Relaxed structures from a DFT study of one Ru atom on free-standing monolayer 1H-MoS2 with three empty S columns about one ring

They can include metastable forms and reference structures, such as a clean host or a free molecule. Learned potentials proposed many of the starting structures, and made any amorphous part.

A slab (Mo27RuS48), relaxed in r2SCAN+rVV10:
76
Lattice="14.2758 8.2421 0 -14.2758 8.2421 0 0 0 17" pbc="T T F"
S 0.056 3.548 6.858
S -2.972 14.718 6.925
S -3.141 3.579 7.017
S 3.184 3.641 6.967
S -6.385 3.694 7.026
S 6.37 3.685 7.012
S -1.588 6.348 7.011
S -4.796 6.404 7.017
S 1.606 6.416 6.988
S 4.79 6.439 7.008
S -8.06 6.47 7.039
S 8.009 6.455 7.026
S -3.176 9.141 7.01
S -0.003 9.145 7.012
S -9.652 9.198 7.008
S -6.378 9.169 7.012
S 3.16 9.196 7.013
S 6.347 9.204 7.022
S 9.614 9.177 7.027
S -4.725 11.918 7.008
S -1.538 11.939 7
S 1.502 11.996 7.015
S 4.657 11.99 7.04
S 2.835 14.829 7.014
Mo 0.439 1.754 8.298
Mo 3.025 1.874 8.536
Mo -1.554 4.477 8.542
Mo 1.603 4.55 8.503
Mo -3.111 12.849 8.539
Mo -1.281 15.293 8.461
Mo -3.082 1.793 8.609
Mo -8.004 4.629 8.574
Mo -4.764 4.568 8.562
Mo 4.779 4.597 8.554
Mo 7.974 4.604 8.563
Mo -6.404 7.343 8.569
Mo -3.18 7.296 8.562
Mo 0.006 7.291 8.552
Mo 3.18 7.341 8.559
Mo -9.701 7.406 8.577
Mo 6.38 7.36 8.567
Mo 9.638 7.361 8.568
Mo -7.968 10.096 8.563
Mo -4.76 10.076 8.564
Mo -1.584 10.062 8.562
Mo 1.559 10.097 8.568
Mo 4.729 10.124 8.573
Mo 7.949 10.098 8.567
Mo -0.051 12.918 8.569
Mo 3.024 12.932 8.584
Mo 1.255 15.589 8.579
Ru -1.135 0.792 9.91
S 0.078 3.347 10.019
S -3.128 3.604 10.12
S 3.145 3.643 10.096
S -6.376 3.693 10.111
S 6.364 3.686 10.109
S -1.572 6.328 10.096
S -4.79 6.403 10.112
S 1.593 6.365 10.094
S 4.781 6.428 10.112
S 8.011 6.448 10.109
S -8.052 6.473 10.11
S -3.174 9.139 10.115
S -0.005 9.132 10.11
S -9.661 9.219 10.103
S -6.378 9.176 10.117
S 3.154 9.181 10.121
S 6.35 9.199 10.118
S 9.603 9.172 10.126
S -4.71 11.931 10.107
S -1.56 11.941 10.117
S 1.49 11.985 10.13
S 4.662 11.984 10.115
S -2.891 14.735 10.096
S 2.838 14.833 10.142

A slab (Mo27RuS48), relaxed in r2SCAN+rVV10:
76
Lattice="14.2758 8.2421 0 -14.2758 8.2421 0 0 0 17" pbc="T T F"
S 0.066 3.483 6.892
S -3.009 14.659 6.873
S -3.121 3.554 7.021
S 3.188 3.606 6.98
S -1.572 6.316 7.014
S -8.045 6.445 7.034
S -4.783 6.373 7.015
S 1.613 6.381 6.992
S 4.794 6.416 7.002
S 8.008 6.431 7.011
S -6.37 9.137 7.006
S -3.168 9.107 7.001
S 0.009 9.119 7.003
S -9.632 9.177 7.005
S 3.167 9.175 7.005
S 6.354 9.184 7.014
S 9.628 9.155 7.018
S -7.903 11.902 7.004
S -4.735 11.877 6.986
S -1.542 11.899 6.971
S 7.903 11.912 7.022
S 1.501 11.985 7.004
S 4.661 11.975 7.034
S 2.862 14.829 7.001
Mo 0.417 1.729 8.411
Mo -1.299 15.225 8.366
Mo 1.613 4.519 8.518
Mo 9.644 7.332 8.547
Mo -1.577 10.035 8.549
Mo -6.296 12.82 8.548
Mo -3.121 12.808 8.509
Mo -0.084 12.905 8.542
Mo 3.061 1.836 8.551
Mo -4.751 4.539 8.56
Mo -1.535 4.451 8.553
Mo 4.788 4.574 8.551
Mo -6.392 7.315 8.565
Mo -3.169 7.268 8.558
Mo 0.017 7.269 8.551
Mo 3.189 7.321 8.554
Mo 6.387 7.338 8.557
Mo -9.684 7.389 8.572
Mo -12.921 7.503 8.554
Mo -4.754 10.046 8.553
Mo 11.208 10.001 8.604
Mo -7.955 10.072 8.558
Mo 1.566 10.082 8.557
Mo 4.734 10.106 8.564
Mo 7.96 10.072 8.559
Mo 6.281 12.848 8.569
Mo 3.025 12.925 8.571
Ru 13.103 8.873 9.907
S 0.096 3.375 10.07
S -3.116 3.57 10.117
S 3.167 3.62 10.102
S -1.561 6.311 10.098
S -8.04 6.447 10.106
S -4.777 6.374 10.11
S 1.606 6.351 10.095
S 4.792 6.41 10.106
S 8.023 6.424 10.095
S -6.364 9.149 10.112
S -3.163 9.115 10.105
S 0.006 9.117 10.101
S 9.616 9.137 10.116
S -9.634 9.193 10.113
S 3.16 9.166 10.111
S 6.357 9.178 10.108
S -7.899 11.908 10.102
S -4.705 11.904 10.092
S -1.565 11.919 10.098
S 7.909 11.907 10.106
S 1.483 11.981 10.106
S 4.661 11.969 10.104
S -2.871 14.705 10.051
S 2.844 14.839 10.127

A slab (Mo27RuS48), relaxed in r2SCAN+rVV10:
76
Lattice="14.2758 8.2421 0 -14.2758 8.2421 0 0 0 17" pbc="T T F"
S -11.201 6.537 6.873
S 11.216 6.545 6.891
S -0.007 3.293 7
S -3.14 3.541 7.005
S 3.136 3.537 7.004
S -6.365 3.676 7.003
S 6.365 3.678 7.002
S -1.568 6.281 7.033
S 1.565 6.279 7.033
S -7.928 6.433 6.986
S -4.737 6.386 7.005
S 4.737 6.386 7.004
S 7.932 6.436 6.991
S -3.137 9.143 7.014
S -0.001 9.118 7.021
S 3.136 9.141 7.013
S -9.544 9.187 6.971
S -6.312 9.175 7
S 6.312 9.174 7.001
S 9.549 9.188 6.98
S 4.693 11.95 7.01
S -4.694 11.952 7.013
S -1.526 11.992 7.02
S 1.524 11.991 7.017
Mo -12.546 7.734 8.368
Mo 12.559 7.726 8.411
Mo -7.964 4.609 8.548
Mo 7.962 4.61 8.55
Mo -9.541 7.365 8.508
Mo 9.545 7.367 8.517
Mo -11.143 9.947 8.542
Mo -7.911 10.089 8.548
Mo 3.094 12.916 8.547
Mo -0.043 1.531 8.554
Mo -1.566 4.39 8.572
Mo 1.561 4.387 8.57
Mo -4.755 4.546 8.558
Mo 4.752 4.545 8.556
Mo -0.001 7.245 8.568
Mo -6.332 7.331 8.552
Mo -3.149 7.279 8.565
Mo 3.147 7.277 8.564
Mo 6.331 7.331 8.553
Mo 11.145 9.961 8.551
Mo -4.719 10.093 8.557
Mo -1.565 10.088 8.56
Mo 1.564 10.088 8.558
Mo 4.717 10.093 8.556
Mo 7.91 10.089 8.55
Mo -3.097 12.917 8.552
Mo 0.001 12.937 8.603
Ru 0.028 15.146 9.907
S -0.006 3.273 10.127
S -3.154 3.532 10.113
S 3.15 3.524 10.105
S 6.368 3.676 10.1
S -1.573 6.285 10.106
S 1.571 6.282 10.104
S -7.966 6.445 10.091
S -4.75 6.385 10.112
S 4.748 6.383 10.111
S 7.963 6.445 10.094
S -11.307 6.633 10.052
S 11.293 6.625 10.069
S -3.141 9.148 10.109
S 0 9.125 10.106
S 3.139 9.146 10.108
S -9.548 9.158 10.097
S -6.322 9.175 10.105
S 6.319 9.174 10.106
S 9.547 9.162 10.102
S 7.903 11.919 10.101
S -4.695 11.965 10.097
S -1.543 11.989 10.116
S 1.544 11.99 10.115
S 4.691 11.966 10.094

A slab (Mo27RuS48), relaxed in r2SCAN+rVV10:
76
Lattice="14.2758 8.2421 0 -14.2758 8.2421 0 0 0 17" pbc="T T F"
S -0.011 3.633 6.855
S -3.166 3.608 6.97
S 1.613 6.339 7.026
S -8.026 6.442 7.03
S -4.785 6.402 7.015
S -1.593 6.384 7.002
S 4.807 6.393 7.014
S 8.051 6.446 7.019
S 0.018 9.118 7.016
S 3.186 9.142 7.015
S -9.613 9.168 7.019
S -6.349 9.169 7.015
S -3.154 9.152 7.012
S 6.384 9.169 7.018
S 9.655 9.174 7.008
S -7.887 11.913 7.014
S -4.67 11.939 7.017
S -1.509 11.94 7.002
S 1.538 11.934 7.005
S 4.708 11.931 7.025
S 7.907 11.909 7.027
S -2.853 14.749 6.98
S 2.902 14.739 6.957
S 3.151 3.565 7.052
Mo -0.652 1.486 7.653
Mo -3.033 1.807 8.537
Mo -1.583 4.508 8.511
Mo 1.233 15.346 8.489
Mo 1.586 4.503 8.596
Mo -4.767 4.563 8.565
Mo 4.796 4.56 8.568
Mo -6.385 7.335 8.567
Mo -3.175 7.307 8.564
Mo 0.014 7.272 8.562
Mo 3.202 7.296 8.566
Mo 6.41 7.332 8.561
Mo -9.664 7.374 8.563
Mo 9.692 7.37 8.557
Mo -11.187 10.019 8.626
Mo -7.942 10.083 8.563
Mo -4.73 10.085 8.564
Mo -1.556 10.059 8.566
Mo 1.588 10.055 8.568
Mo 4.762 10.079 8.569
Mo 7.977 10.077 8.578
Mo -6.269 12.841 8.557
Mo 6.296 12.84 8.572
Mo -3.049 12.873 8.565
Mo 0.021 12.888 8.561
Mo 3.081 12.87 8.556
Mo -1.223 15.358 8.556
Ru 0.736 1.449 9.361
S 0.012 3.518 10.134
S -3.127 3.596 10.087
S 3.187 3.61 10.145
S -1.581 6.336 10.097
S -8.031 6.447 10.105
S -4.783 6.4 10.116
S 1.61 6.362 10.12
S 4.813 6.397 10.117
S 8.055 6.445 10.093
S -3.154 9.149 10.12
S 0.014 9.115 10.116
S 3.185 9.143 10.121
S -9.599 9.165 10.14
S -6.347 9.171 10.114
S 6.379 9.164 10.118
S 9.649 9.158 10.124
S -7.876 11.917 10.11
S -4.674 11.941 10.104
S -1.502 11.948 10.122
S 1.545 11.943 10.126
S 4.697 11.938 10.113
S 7.916 11.912 10.118
S -2.884 14.763 10.131
S 2.854 14.769 10.108

A slab (Mo27RuS48), relaxed in r2SCAN+rVV10:
76
Lattice="14.2758 8.2421 0 -14.2758 8.2421 0 0 0 17" pbc="T T F"
S 11.125 6.444 6.856
S 0.075 3.346 6.979
S -3.118 3.543 7.008
S 3.181 3.586 7
S -6.36 3.69 7.026
S -1.558 6.296 7.018
S 1.601 6.324 7.015
S -7.979 6.449 7.023
S -4.75 6.378 7.018
S 4.773 6.405 7.01
S 7.951 6.438 7.001
S -11.315 6.61 6.956
S -3.133 9.132 7.013
S 0.015 9.124 7.012
S -9.566 9.193 7.004
S -6.324 9.162 7.013
S 3.16 9.164 7.013
S 6.339 9.192 7.014
S 9.569 9.187 6.971
S -7.888 11.918 7.015
S -4.684 11.925 7.025
S 1.529 11.992 7.018
S 4.683 11.98 7.029
S -1.513 11.98 7.051
Mo 12.663 8.072 7.655
Mo 9.58 7.367 8.511
Mo -12.675 7.75 8.489
Mo 11.194 9.973 8.538
Mo 0.366 1.631 8.556
Mo -1.537 4.414 8.557
Mo -4.739 4.545 8.578
Mo 1.603 4.454 8.563
Mo -7.972 4.62 8.571
Mo 4.786 4.568 8.565
Mo -6.348 7.328 8.568
Mo -3.145 7.275 8.561
Mo 0.02 7.258 8.556
Mo 3.177 7.303 8.562
Mo 6.36 7.346 8.563
Mo -9.605 7.388 8.555
Mo -11.151 10.029 8.56
Mo -7.913 10.089 8.566
Mo -4.718 10.07 8.565
Mo -1.551 10.058 8.567
Mo 1.572 10.087 8.561
Mo 4.731 10.112 8.566
Mo 7.94 10.097 8.565
Mo -6.291 12.844 8.561
Mo -3.107 12.866 8.595
Mo 0.004 12.929 8.624
Mo 3.057 12.933 8.561
Ru -0.888 15.129 9.363
S 0.048 3.367 10.13
S -3.107 3.558 10.125
S 3.177 3.577 10.12
S -6.359 3.68 10.118
S -1.554 6.294 10.092
S 1.597 6.327 10.102
S -4.747 6.386 10.117
S 4.774 6.407 10.118
S -7.991 6.455 10.111
S 7.997 6.451 10.096
S -11.364 6.636 10.107
S -3.134 9.125 10.116
S 0.017 9.112 10.108
S -9.57 9.182 10.125
S -6.326 9.163 10.12
S 3.159 9.161 10.113
S 6.341 9.192 10.115
S 9.597 9.159 10.087
S -7.888 11.922 10.115
S -4.705 11.917 10.119
S -1.533 11.926 10.144
S 1.538 11.981 10.139
S 4.676 11.981 10.104
S -3.042 14.721 10.135

A slab (Mo27RuS48, net moment 2 μB), relaxed in r2SCAN+rVV10:
76
Lattice="14.2758 8.2421 0 -14.2758 8.2421 0 0 0 17" pbc="T T F"
S 11.126 6.424 6.81
S 7.929 6.424 6.942
S -4.748 11.898 6.942
S 0.014 3.433 6.995
S -3.093 3.532 7.015
S 3.115 3.547 7.001
S -6.334 3.671 6.988
S 6.325 3.653 6.963
S -1.567 6.335 7.003
S -7.977 6.432 6.992
S -4.742 6.379 6.989
S 1.581 6.363 6.992
S 4.738 6.399 6.972
S -11.298 6.54 6.996
S -6.366 9.147 6.972
S -9.648 9.168 7.002
S -3.145 9.155 6.975
S 0.011 9.165 6.988
S 3.153 9.19 6.989
S 6.355 9.184 6.974
S 9.654 9.186 6.977
S -1.495 12.011 6.977
S 1.512 12.041 7.015
S 4.701 11.962 7.003
Mo 12.656 7.307 8.414
Mo -4.724 4.539 8.545
Mo -7.946 4.596 8.539
Mo 4.742 4.553 8.526
Mo 7.938 4.584 8.495
Mo -6.351 7.319 8.532
Mo -3.153 7.306 8.535
Mo 0.007 7.306 8.539
Mo 3.163 7.326 8.532
Mo 6.346 7.331 8.511
Mo 9.565 7.331 8.47
Mo 11.28 9.966 8.55
Mo -7.962 10.074 8.526
Mo -4.755 10.074 8.512
Mo -1.565 10.111 8.524
Mo 1.568 10.125 8.545
Mo 4.75 10.102 8.535
Mo 7.973 10.075 8.524
Mo -3.145 12.861 8.471
Mo 3.035 1.754 8.572
Mo -1.538 4.475 8.567
Mo 1.575 4.507 8.553
Mo -9.588 7.354 8.554
Mo 3.104 12.916 8.567
Mo -0.006 13.028 8.551
Mo 0.12 1.809 8.707
Mo -12.652 7.439 8.708
S 7.964 6.425 10.041
S 11.21 6.473 10.001
Ru 14.011 8.093 10.023
S 9.637 9.139 10.047
S -4.731 11.928 10.042
S -1.544 12.019 10.049
S -3.11 3.535 10.094
S 3.149 3.577 10.096
S 6.354 3.669 10.064
S -7.953 6.429 10.089
S -4.745 6.389 10.085
S -1.572 6.365 10.09
S 1.591 6.384 10.088
S 4.76 6.403 10.073
S -9.606 9.183 10.096
S -6.352 9.164 10.073
S -3.157 9.173 10.07
S -0.004 9.17 10.082
S 3.16 9.182 10.085
S 6.365 9.165 10.07
S 4.725 11.941 10.09
S 7.939 11.897 10.082
S 1.506 12.024 10.095
S 0.048 3.544 10.189
S -11.184 6.512 10.19
